Relaxed structures: I4/mmm In(001) on P4/mmm Sr2Nb5O9(001)

8 cells of In(001) on 5 of Sr2Nb5O9(001), with [1-10] along [120]; the film is strained by −1.0% and −1.0% in the plane and +2.6% along its normal. The learned potential PET-MAD placed the film on the substrate, for up to three pairs of terminations. DFT then relaxed up to 6 Å on each side of the interface, with the rest of the substrate held and the rest of the film rigid, and the same atoms of each slab alone.

The interface (In40Nb25O45Sr10), relaxed in r2SCAN+rVV10:
120
Lattice="4.14 8.28 0 -8.28 4.14 0 0 0 35.84" pbc="T T F"
O -4.139 2.073 6.58
O 0.001 2.073 6.58
O -6.215 4.143 6.578
O -2.075 4.143 6.578
O 2.065 4.142 6.578
O -4.139 6.213 6.58
O 0.001 6.213 6.58
O -2.075 8.283 6.578
O 2.065 8.283 6.578
O -4.139 10.353 6.58
Nb -2.065 2.077 6.698
Nb -6.205 6.217 6.698
Nb -2.065 6.217 6.698
Nb 2.075 6.217 6.698
Nb -2.065 10.357 6.698
Nb -4.139 2.069 8.637
Nb 0.001 2.069 8.637
Nb -6.207 4.134 8.638
Nb -2.068 4.134 8.638
Nb -4.139 6.209 8.637
Nb 0.001 6.209 8.637
Nb -6.207 8.274 8.638
Nb -2.067 8.274 8.638
Nb 2.073 8.274 8.638
Nb -4.139 10.349 8.637
O -8.279 4.139 8.761
O -4.139 4.139 8.761
O 0.001 4.139 8.761
O -4.139 8.279 8.761
O 0.001 8.279 8.761
Nb -2.068 2.071 10.678
Nb -6.208 6.21 10.678
Nb -2.068 6.21 10.678
Nb 2.072 6.21 10.678
Nb -2.068 10.351 10.678
O -4.14 2.07 10.828
O 0 2.07 10.828
O -6.21 4.14 10.828
O -2.07 4.14 10.828
O 2.07 4.14 10.828
O -4.14 6.21 10.828
O 0 6.21 10.828
O -2.07 8.28 10.828
O 2.07 8.28 10.828
O -4.14 10.35 10.828
Sr -4.134 4.129 12.611
Sr -8.252 4.159 12.646
Sr -4.118 8.264 12.632
O -2.071 2.17 12.716
Sr 0.049 4.124 12.664
O 2.208 6.145 12.739
Sr 0.032 8.288 12.724
O -2.159 10.475 12.744
O -2.239 6.102 12.752
O -6.14 6.181 12.793
O 0.011 6.163 14.412
O -2.103 8.289 14.433
O -4.114 2.114 14.518
O 2.129 8.277 14.521
O -0.013 2.078 14.571
Nb -2.032 2.082 14.678
Nb -1.997 6.194 14.713
Nb 2.133 6.224 14.71
O -6.118 8.286 14.728
Nb -2.047 10.34 14.71
O -6.177 4.13 14.842
Nb -6.141 6.218 14.798
O -2.016 4.145 14.885
O -4.118 6.174 14.948
O -4.109 10.375 14.915
O 1.701 6.307 16.536
O -1.803 6.59 16.543
Sr -0.056 0.244 16.575
O -2.163 1.828 16.552
Sr -4.135 3.861 16.56
Sr 0.21 4.252 16.6
O -6.6 6.276 16.605
Sr -3.778 8.24 16.61
O -1.752 10.081 16.561
Sr 0.101 8.277 16.775
In -3.155 2.083 19.748
In -0.995 6.158 19.709
In 2.121 7.276 19.711
In -0.07 2.96 19.834
In -7.106 4.05 19.812
In -4.103 5.302 19.764
In -5.317 8.311 19.78
In -2.074 9.246 19.755
In -1.041 0.99 22.126
In -5.145 3.078 22.125
In -2.083 4.141 22.105
In 1.003 5.168 22.111
In -6.201 6.197 22.102
In -3.096 7.258 22.107
In 0.008 8.249 22.101
In -4.142 10.326 22.103
In -3.042 2.116 24.485
In 0.063 3.151 24.485
In -7.182 4.186 24.485
In -4.077 5.221 24.485
In -0.972 6.256 24.485
In 2.133 7.291 24.485
In -5.112 8.326 24.485
In -2.007 9.361 24.485
In -0.971 1.073 26.864
In -5.112 3.143 26.864
In -2.006 4.178 26.864
In 1.099 5.213 26.864
In -6.146 6.248 26.864
In -3.041 7.283 26.864
In 0.064 8.318 26.864
In -4.076 10.388 26.864
In -3.041 2.114 29.259
In 0.064 3.149 29.259
In -7.181 4.184 29.259
In -4.076 5.219 29.259
In -0.971 6.254 29.259
In 2.134 7.289 29.259
In -5.111 8.324 29.259
In -2.006 9.359 29.259

The strained slab of I4/mmm In(001) alone (In40), relaxed in r2SCAN+rVV10:
40
Lattice="4.14 8.28 0 -8.28 4.14 0 0 0 23.04" pbc="T T F"
In -3.037 2.126 6.747
In 0.068 3.16 6.747
In -7.177 4.196 6.747
In -4.072 5.231 6.747
In -0.967 6.266 6.747
In 2.138 7.301 6.747
In -5.107 8.335 6.747
In -2.002 9.37 6.747
In -0.967 1.087 9.142
In -5.107 3.157 9.142
In -2.002 4.192 9.142
In 1.103 5.227 9.142
In -6.142 6.262 9.142
In -3.037 7.297 9.142
In 0.068 8.332 9.142
In -4.072 10.402 9.142
In -3.037 2.125 11.52
In 0.068 3.16 11.52
In -7.177 4.195 11.52
In -4.072 5.23 11.52
In -0.967 6.265 11.52
In 2.138 7.3 11.52
In -5.107 8.335 11.52
In -2.002 9.37 11.52
In -0.966 1.083 13.898
In -5.106 3.153 13.898
In -2.001 4.188 13.898
In 1.104 5.223 13.898
In -6.141 6.258 13.898
In -3.036 7.293 13.898
In 0.069 8.328 13.898
In -4.071 10.398 13.898
In -3.036 2.123 16.293
In 0.069 3.158 16.293
In -7.176 4.193 16.293
In -4.071 5.228 16.293
In -0.966 6.263 16.293
In 2.139 7.298 16.293
In -5.106 8.333 16.293
In -2.001 9.368 16.293

The interface (In40Nb25O45Sr10), relaxed in r2SCAN+rVV10:
120
Lattice="4.14 8.28 0 -8.28 4.14 0 0 0 35.84" pbc="T T F"
O -2.095 2.054 6.726
O -6.235 6.194 6.726
O -2.095 6.194 6.726
O 2.045 6.194 6.726
O -2.095 10.334 6.726
Sr -8.263 4.144 7.063
Sr -4.123 4.144 7.063
Sr 0.017 4.144 7.063
Sr -4.123 8.284 7.063
Sr 0.017 8.284 7.063
O -4.143 2.071 8.674
Nb -2.069 2.069 8.676
O -0.003 2.071 8.674
O -6.205 4.136 8.673
O -2.065 4.136 8.673
Nb -6.209 6.209 8.676
O -4.143 6.211 8.674
Nb -2.069 6.209 8.676
O -0.003 6.211 8.674
Nb 2.071 6.209 8.676
O -6.205 8.276 8.673
O -2.065 8.276 8.673
O 2.075 8.276 8.673
Nb -2.069 10.349 8.676
O -4.143 10.351 8.674
O -2.079 2.063 10.63
O -6.219 6.204 10.63
O -2.079 6.204 10.63
O 2.061 6.204 10.63
O -2.079 10.344 10.63
Sr -8.275 4.143 10.858
Sr -4.135 4.143 10.858
Sr 0.005 4.143 10.858
Sr -4.135 8.284 10.858
Sr 0.005 8.284 10.858
O -0.003 2.068 12.561
O -6.21 4.138 12.563
O -2.069 4.137 12.561
O 2.069 4.138 12.556
O -4.142 6.208 12.557
O -0.002 6.209 12.563
O -2.07 8.278 12.557
O 2.068 8.279 12.56
O -0.002 10.35 12.561
O -4.142 10.35 12.557
Nb -2.072 2.067 12.729
Nb -6.214 6.207 12.73
Nb -2.072 6.207 12.73
Nb 2.067 6.21 12.73
Nb -2.071 10.348 12.73
O -4.141 8.278 14.649
Nb -4.133 2.07 14.742
Nb -0.007 2.067 14.741
Nb -6.212 4.139 14.738
O -4.14 4.138 14.659
Nb -2.07 4.132 14.742
O -0.002 4.136 14.659
Nb 2.068 4.141 14.729
Nb -4.141 6.208 14.73
Nb 0 6.208 14.738
Nb -2.071 8.279 14.731
O -0.002 8.28 14.66
Nb 2.067 8.286 14.742
O 4.137 8.278 14.659
Nb -4.141 10.349 14.731
Nb -2.068 2.068 16.805
O 0.012 2.066 16.776
O -6.212 4.137 16.787
O -2.067 4.15 16.776
Nb -6.176 6.196 16.779
O -4.119 6.21 16.774
Nb -2.063 6.243 16.779
O -0.003 6.209 16.787
Nb 2.055 6.171 16.78
O -6.21 8.254 16.773
O -2.071 8.301 16.774
O 2.065 8.267 16.776
O -4.167 10.348 16.773
Nb -2.108 10.358 16.782
O -0.012 10.352 16.775
In -0.091 0.967 19.428
In -4.125 3.087 19.425
In -1.048 4.047 19.428
In 0.969 8.291 19.427
In 1.936 5.259 19.705
In -5.341 6.077 19.716
In -2.011 7.077 19.718
In -3.02 10.411 19.707
In -4.178 8.24 21.866
In -2.107 2.026 21.981
In 0.948 3.044 21.967
In -6.244 4.099 22.044
In -3.121 5.083 21.964
In -0.034 6.171 22.045
In 3.046 7.25 21.968
In -1.026 9.297 21.965
In -0.024 0.985 24.38
In -4.164 3.054 24.38
In -1.059 4.09 24.38
In 2.046 5.124 24.38
In -5.199 6.16 24.38
In -2.094 7.194 24.38
In 1.011 8.229 24.38
In -3.129 10.3 24.38
In -2.094 2.012 26.758
In 1.011 3.047 26.758
In -6.234 4.082 26.758
In -3.129 5.117 26.758
In -0.024 6.152 26.758
In 3.081 7.187 26.758
In -4.164 8.222 26.758
In -1.059 9.257 26.758
In -0.023 0.983 29.153
In -4.163 3.053 29.153
In -1.058 4.088 29.153
In 2.047 5.123 29.153
In -5.198 6.158 29.153
In -2.093 7.193 29.153
In 1.012 8.228 29.153
In -3.128 10.298 29.153
